Relaxed structures: TiNbW2C3

In TiNbW2C3, every Nb atom was replaced by Zr or Hf. Each began in the structure of TiNbW2C3, and the atoms and the lattice relaxed within its symmetry.

TiNbW2C3 (Cm), relaxed in r2SCAN (VASP):
{"group": "Cm", "cell": {"a": 10.187, "b": 3.074, "c": 5.291, "beta": 101.39}, "sites": [["C", "2a", 0.0029, 0, 0.9952], ["C", "2a", 0.2439, 0.5, 0.2484], ["C", "2a", 0.2509, 0, 0.7512], ["Nb", "2a", 0.3757, 0, 0.1329], ["Ti", "2a", 0.1264, 0.5, 0.8717], ["W", "2a", 0.1294, 0, 0.364], ["W", "2a", 0.3709, 0.5, 0.6366]]}

TiNbW2C3 (Cm), relaxed in PBEsol (Quantum ESPRESSO):
{"group": "Cm", "cell": {"a": 10.099, "b": 3.056, "c": 5.259, "beta": 101.17}, "sites": [["C", "2a", 0.2495, 0.5, 0.2488], ["C", "2a", 0.2558, 0, 0.7514], ["C", "2a", 0.4968, 0.5, 0.0047], ["Nb", "2a", 0.1243, 0.5, 0.8691], ["Ti", "2a", 0.3735, 0, 0.1268], ["W", "2a", 0.1293, 0, 0.3647], ["W", "2a", 0.3708, 0.5, 0.6344]]}

TiNbW2C3 (Cm), relaxed in mBEEF (VASP):
{"group": "Cm", "cell": {"a": 10.118, "b": 3.055, "c": 5.262, "beta": 101.56}, "sites": [["C", "2a", 0.003, 0, 0.9956], ["C", "2a", 0.2447, 0.5, 0.2482], ["C", "2a", 0.2503, 0, 0.7517], ["Nb", "2a", 0.3758, 0, 0.1325], ["Ti", "2a", 0.1258, 0.5, 0.871], ["W", "2a", 0.1305, 0, 0.3641], ["W", "2a", 0.3699, 0.5, 0.6369]]}

ZrTiW2C3 (Cm), relaxed in PBEsol (Quantum ESPRESSO):
{"group": "Cm", "cell": {"a": 10.351, "b": 3.109, "c": 5.32, "beta": 103.11}, "sites": [["C", "2a", 0.0056, 0, 0.9882], ["C", "2a", 0.2432, 0.5, 0.249], ["C", "2a", 0.2478, 0, 0.7494], ["Ti", "2a", 0.1252, 0.5, 0.8693], ["W", "2a", 0.1342, 0, 0.3601], ["W", "2a", 0.3639, 0.5, 0.6423], ["Zr", "2a", 0.3802, 0, 0.1418]]}

ZrTiW2C3 (Cm), relaxed in mBEEF (VASP):
{"group": "Cm", "cell": {"a": 10.417, "b": 3.116, "c": 5.338, "beta": 104.08}, "sites": [["C", "2a", 0.0053, 0, 0.9881], ["C", "2a", 0.2444, 0.5, 0.248], ["C", "2a", 0.2467, 0, 0.75], ["Ti", "2a", 0.1238, 0.5, 0.8664], ["W", "2a", 0.1372, 0, 0.3571], ["W", "2a", 0.3614, 0.5, 0.6457], ["Zr", "2a", 0.3812, 0, 0.1446]]}

HfTiW2C3 (Cm), relaxed in PBEsol (Quantum ESPRESSO):
{"group": "Cm", "cell": {"a": 10.285, "b": 3.095, "c": 5.303, "beta": 102.66}, "sites": [["C", "2a", 0.0045, 0, 0.99], ["C", "2a", 0.2441, 0.5, 0.248], ["C", "2a", 0.2484, 0, 0.7502], ["Hf", "2a", 0.3793, 0, 0.1392], ["Ti", "2a", 0.1255, 0.5, 0.8703], ["W", "2a", 0.1329, 0, 0.3622], ["W", "2a", 0.3654, 0.5, 0.6401]]}

HfTiW2C3 (Cm), relaxed in mBEEF (VASP):
{"group": "Cm", "cell": {"a": 10.295, "b": 3.093, "c": 5.305, "beta": 103.14}, "sites": [["C", "2a", 0.2517, 0.5, 0.2489], ["C", "2a", 0.2549, 0, 0.7528], ["C", "2a", 0.4962, 0.5, 0.0088], ["Hf", "2a", 0.1208, 0.5, 0.8599], ["Ti", "2a", 0.3754, 0, 0.1322], ["W", "2a", 0.1355, 0, 0.3582], ["W", "2a", 0.3656, 0.5, 0.6392]]}

HfTiW2C3 (Cm), held on the lattice of TiNbW2C3, relaxed in r2SCAN (VASP):
{"group": "Cm", "cell": {"a": 10.188, "b": 3.074, "c": 5.291, "beta": 101.39}, "sites": [["C", "2a", 0.0045, 0, 0.9899], ["C", "2a", 0.2428, 0.5, 0.25], ["C", "2a", 0.2497, 0, 0.7487], ["Hf", "2a", 0.3781, 0, 0.137], ["Ti", "2a", 0.1262, 0.5, 0.8712], ["W", "2a", 0.1297, 0, 0.3667], ["W", "2a", 0.369, 0.5, 0.6365]]}

HfTiW2C3 (Cm), held on the lattice of TiNbW2C3, relaxed in PBEsol (Quantum ESPRESSO):
{"group": "Cm", "cell": {"a": 10.099, "b": 3.056, "c": 5.258, "beta": 101.17}, "sites": [["C", "2a", 0.0051, 0, 0.9896], ["C", "2a", 0.2425, 0.5, 0.2503], ["C", "2a", 0.2495, 0, 0.7489], ["Hf", "2a", 0.3781, 0, 0.136], ["Ti", "2a", 0.1265, 0.5, 0.872], ["W", "2a", 0.1292, 0, 0.3677], ["W", "2a", 0.369, 0.5, 0.6355]]}

HfTiW2C3 (Cm), held on the lattice of TiNbW2C3, relaxed in mBEEF (VASP):
{"group": "Cm", "cell": {"a": 10.122, "b": 3.055, "c": 5.263, "beta": 101.6}, "sites": [["C", "2a", 0.0044, 0, 0.9906], ["C", "2a", 0.2435, 0.5, 0.2496], ["C", "2a", 0.2495, 0, 0.7496], ["Hf", "2a", 0.3781, 0, 0.1368], ["Ti", "2a", 0.1256, 0.5, 0.87], ["W", "2a", 0.1306, 0, 0.3665], ["W", "2a", 0.3681, 0.5, 0.6368]]}
